Relaxed point defects in Cd2GeAs4 (Pnma)

Each is one defect in a periodic cell, named by the atoms that it adds and removes. Nearby atoms may have rearranged, and its site needn't be the most stable one. Unless it was free, the lattice is the bulk crystal's, which may come from another functional.

One interstitial Cl atom (As32Cd16ClGe8, charge -1), relaxed in r2SCAN:
57
Lattice="7.2921 -7.4665 0 -7.2921 -7.4665 0 0 0 -12.738" pbc="T T T"
As -0.705 -1.879 -12.342
As -0.709 -9.345 -12.166
Ge 4.175 -9.344 -11.787
As -2.902 -5.635 -11.775
As 4.388 -5.587 -11.775
Ge -3.099 -9.344 -11.708
Cd 0.61 -11.447 -11.098
Cd 0.609 -7.239 -11.101
Cd -6.7 -7.311 -11.05
Cd 0.59 -3.912 -11.048
As 3.226 -11.32 -10.604
As 3.224 -7.369 -10.605
As -4.027 -7.413 -10.526
As 3.265 -3.81 -10.525
Cl -1.791 -1.878 -9.391
As -0.266 -11.3 -8.558
As -0.268 -7.411 -8.56
As -0.207 -14.708 -8.471
As -0.211 -3.989 -8.471
Cd 4.281 -7.215 -8.09
Cd -3.013 -4.022 -8.085
Cd -2.927 -11.408 -8.046
Cd -2.931 -7.306 -8.045
Ge 0.589 -9.356 -7.373
Ge 0.62 -1.882 -7.431
As 0.979 -12.946 -7.263
As 0.965 -5.758 -7.263
As -4.301 -9.357 -6.894
As 2.959 -9.351 -6.889
As -2.922 -5.631 -5.844
As 4.375 -5.611 -5.843
As -0.794 -1.886 -5.413
Ge -0.538 -13.061 -5.319
As -0.84 -9.353 -5.346
Ge -0.544 -5.648 -5.313
Cd 2.94 -11.045 -4.753
Cd 2.943 -7.663 -4.751
Cd -4.281 -7.685 -4.721
Cd 3.01 -3.563 -4.72
As -6.948 -7.573 -4.177
As 0.341 -3.668 -4.177
As 0.302 -11.116 -4.094
As 0.303 -7.592 -4.094
As 3.947 -7.531 -2.256
As -3.347 -3.692 -2.256
As -3.311 -11.126 -2.221
As -3.31 -7.562 -2.219
Cd 6.587 -7.681 -1.733
Cd -0.707 -3.537 -1.735
Cd -0.678 -11.008 -1.608
Cd -0.676 -7.68 -1.609
As 2.777 -9.344 -1.095
Ge -4.286 -5.628 -1.062
Ge 3.007 -5.594 -1.064
As -4.469 -9.344 -1.018
As 0.618 -13.121 -0.546
As 0.619 -5.567 -0.549

One interstitial Cl atom (As32Cd16ClGe8, charge +1), loosely relaxed in r2SCAN:
57
Lattice="7.2921 -7.4665 0 -7.2921 -7.4665 0 0 0 -12.738" pbc="T T T"
As -0.812 -13.075 -12.519
As -0.636 -9.266 -12.163
As -0.629 -1.951 -12.161
Ge 4.25 -9.376 -11.769
Ge -3.047 -9.307 -11.754
As 4.18 -5.618 -11.781
As -2.716 -5.609 -11.669
Cd 0.598 -11.33 -10.978
Cd -6.696 -7.354 -10.972
Cd 0.688 -7.246 -11.01
Cd 0.683 -3.98 -11.014
As 3.258 -11.31 -10.62
As -4.038 -7.368 -10.613
As 3.327 -7.482 -10.484
As 3.326 -3.75 -10.487
As -0.308 -11.285 -8.499
As -0.338 -7.385 -8.548
As 6.984 -7.372 -8.493
As -0.34 -3.808 -8.548
Cd -3.015 -7.264 -8.101
Cd -3.017 -3.922 -8.108
Cd -2.943 -11.38 -7.963
Cd 4.347 -7.286 -7.957
As 0.838 -13.06 -7.268
Ge 0.556 -9.328 -7.35
As 0.775 -5.595 -7.309
Ge 0.556 -1.866 -7.348
As 2.938 -9.359 -6.912
As -4.352 -9.303 -6.92
As -3.035 -5.592 -5.893
As 4.366 -5.597 -5.804
As -0.847 -9.331 -5.322
Ge -0.671 -5.593 -5.327
As -0.84 -1.856 -5.315
Ge -0.561 -13.062 -5.23
Cd 2.935 -7.646 -4.795
Cd 2.945 -3.542 -4.802
Cd 2.936 -11.009 -4.709
Cd -4.352 -7.644 -4.724
As 0.322 -7.52 -4.193
As 0.335 -3.669 -4.197
As 0.295 -11.089 -4.037
As -6.986 -7.563 -4.035
As -3.028 -7.719 -2.369
As -2.993 -3.496 -2.372
As -3.409 -11.109 -2.283
As 3.9 -7.572 -2.289
Cd -0.437 -7.795 -1.672
Cd -0.402 -3.425 -1.667
Cd -0.838 -11.012 -1.574
Cd 6.475 -7.666 -1.577
Cl 1.572 -13.01 -1.43
Ge -3.503 -5.606 -1.266
Ge 2.945 -5.614 -1.178
As 2.876 -9.429 -1.067
As -4.43 -9.257 -1.048
As 0.635 -5.617 -0.537

One interstitial Cl atom (As32Cd16ClGe8, atomic moments summing to 0.6 μB), relaxed in r2SCAN:
57
Lattice="7.2921 -7.4665 0 -7.2921 -7.4665 0 0 0 -12.738" pbc="T T T"
As -0.714 -1.88 -12.332
As -0.721 -9.346 -12.169
Ge 4.16 -9.346 -11.783
Ge -3.115 -9.348 -11.728
As -2.896 -5.638 -11.749
As 4.397 -5.589 -11.75
Cd 0.597 -11.456 -11.109
Cd -6.705 -7.306 -11.055
Cd 0.597 -7.236 -11.109
Cd 0.588 -3.922 -11.056
As 3.211 -11.32 -10.599
As 3.211 -7.373 -10.599
As -4.032 -7.427 -10.521
As 3.261 -3.801 -10.52
Cl -1.797 -1.882 -9.354
As -0.237 -11.29 -8.561
As -0.238 -7.413 -8.561
As -0.162 -14.708 -8.471
As -0.164 -3.994 -8.473
Cd -2.897 -11.366 -8.072
Cd -2.898 -7.338 -8.072
Cd 4.31 -7.229 -8.119
Cd -2.981 -4.005 -8.12
Ge 0.633 -1.886 -7.412
As 0.999 -12.94 -7.263
Ge 0.593 -9.351 -7.346
As 0.996 -5.762 -7.262
As -4.297 -9.351 -6.811
As 2.959 -9.351 -6.804
As -2.923 -5.62 -5.928
As 4.37 -5.614 -5.927
As -0.82 -1.884 -5.425
Ge -0.548 -13.054 -5.345
As -0.868 -9.352 -5.346
Ge -0.549 -5.646 -5.342
Cd 2.912 -11.07 -4.714
Cd -4.323 -7.637 -4.697
Cd 2.911 -7.631 -4.715
Cd 2.97 -3.596 -4.696
As -6.986 -7.567 -4.185
As 0.307 -3.667 -4.184
As 0.271 -11.115 -4.096
As 0.271 -7.587 -4.098
As 3.953 -7.526 -2.255
As -3.34 -3.702 -2.252
As -3.299 -11.141 -2.231
As -3.299 -7.553 -2.232
Cd 6.594 -7.693 -1.731
Cd -0.698 -3.532 -1.731
Cd -0.665 -11.005 -1.605
Cd -0.665 -7.69 -1.607
As -4.472 -9.347 -1.053
As 2.775 -9.346 -1.107
Ge -4.27 -5.634 -1.048
Ge 3.023 -5.595 -1.049
As 0.628 -5.566 -0.55
As 0.628 -13.129 -0.549
